Relaxed surfaces of Ta2CaNd3N6 (C2/m)

Miller indices refer to the conventional cell with roughly a = 5.9 Å, b = 10.2 Å, c = 5.9 Å, beta = 109.3°. A slab's termination, or an adsorbate's site, needn't be the most stable one. Unless it was free, the lattice is the bulk crystal's, which may come from another functional.

A (10-1) slab with N added as an adsorbate (3 Ca, 19 N, 9 Nd and 6 Ta atoms), relaxed in RPBE with the first 22 atoms held:
37
Lattice="6.9432 0 0 0 10.1367 0 0 0 20.764" pbc="T T F"
N 5.458 3.083 6.618
Ca 6.927 5.068 6.592
N 5.458 7.054 6.618
N 1.439 0 6.695
N 5.581 0 6.672
Nd 3.446 1.67 6.701
Nd 3.382 5.068 6.684
Nd 3.446 8.466 6.701
N 1.575 3.23 6.946
N 1.575 6.907 6.946
Ta 6.908 1.674 7.02
Ta 6.908 8.463 7.02
N 0.045 1.795 9.037
N 0.045 8.342 9.037
Ca 1.66 0 9.132
Nd 5.132 0 9.132
Ta 1.66 3.482 9.132
Nd 5.132 3.465 9.132
N 0.216 5.068 9.136
N 3.104 5.068 9.128
Ta 1.66 6.655 9.132
Nd 5.132 6.672 9.132
N 3.256 1.775 9.203
N 3.28 8.329 9.198
Ta 3.382 8.392 11.219
Ta 3.237 1.508 11.259
N 1.686 3.282 11.254
N 1.803 6.987 11.367
N 1.756 0.081 11.563
Nd 6.793 1.77 11.555
N 4.823 7.09 11.604
Nd 6.8 8.536 11.554
N 4.601 10.07 11.61
Ca 3.428 5.08 11.675
Nd 0.138 5.19 11.669
N 4.516 2.852 11.82
N 5.422 3.767 12.099

A (10-1) slab with N added as an adsorbate (3 Ca, 19 N, 9 Nd and 6 Ta atoms), relaxed in RPBE with the first 22 atoms held:
37
Lattice="6.9432 0 0 0 10.1367 0 0 0 20.764" pbc="T T F"
N 5.458 3.083 6.618
Ca 6.927 5.068 6.592
N 5.458 7.054 6.618
N 1.439 0 6.695
N 5.581 0 6.672
Nd 3.446 1.67 6.701
Nd 3.382 5.068 6.684
Nd 3.446 8.466 6.701
N 1.575 3.23 6.946
N 1.575 6.907 6.946
Ta 6.908 1.674 7.02
Ta 6.908 8.463 7.02
N 0.045 1.795 9.037
N 0.045 8.342 9.037
Ca 1.66 0 9.132
Nd 5.132 0 9.132
Ta 1.66 3.482 9.132
Nd 5.132 3.465 9.132
N 0.216 5.068 9.136
N 3.104 5.068 9.128
Ta 1.66 6.655 9.132
Nd 5.132 6.672 9.132
N 3.368 1.754 9.199
N 3.298 8.341 9.222
N 1.687 2.893 11.02
Ta 3.395 1.559 11.249
N 1.739 7.052 11.238
Ta 3.316 8.443 11.257
N 4.746 0.042 11.586
Nd 6.81 8.499 11.588
N 1.929 10.087 11.663
N 4.746 7.146 11.776
N 4.505 3.114 11.852
Nd 2.209 4.83 12.142
Nd 6.838 2.091 12.225
Ca 5.483 5.101 12.906
N 0.419 4.061 13.271

A (10-1) slab (3 Ca, 18 N, 9 Nd and 6 Ta atoms), relaxed in RPBE with the first 22 atoms held:
36
Lattice="6.9432 0 0 0 10.1367 0 0 0 20.764" pbc="T T F"
N 5.458 3.083 6.618
Ca 6.927 5.068 6.592
N 5.458 7.054 6.618
N 1.439 0 6.695
N 5.581 0 6.672
Nd 3.446 1.67 6.701
Nd 3.382 5.068 6.684
Nd 3.446 8.466 6.701
N 1.575 3.23 6.946
N 1.575 6.907 6.946
Ta 6.908 1.674 7.02
Ta 6.908 8.463 7.02
N 0.045 1.795 9.037
N 0.045 8.342 9.037
Ca 1.66 0 9.132
Nd 5.132 0 9.132
Ta 1.66 3.482 9.132
Nd 5.132 3.465 9.132
N 0.216 5.068 9.136
N 3.104 5.068 9.128
Ta 1.66 6.655 9.132
Nd 5.132 6.672 9.132
N 3.276 1.792 9.228
N 3.275 8.343 9.227
Ta 3.357 1.672 11.245
Ta 3.354 8.462 11.245
N 1.749 3.232 11.317
N 1.748 6.903 11.32
Nd 6.82 1.67 11.565
N 4.807 3.078 11.649
Nd 6.893 5.07 11.583
N 4.805 7.054 11.649
Nd 6.817 8.467 11.563
N 1.882 10.134 11.572
N 4.686 10.135 11.592
Ca 3.341 5.066 11.675
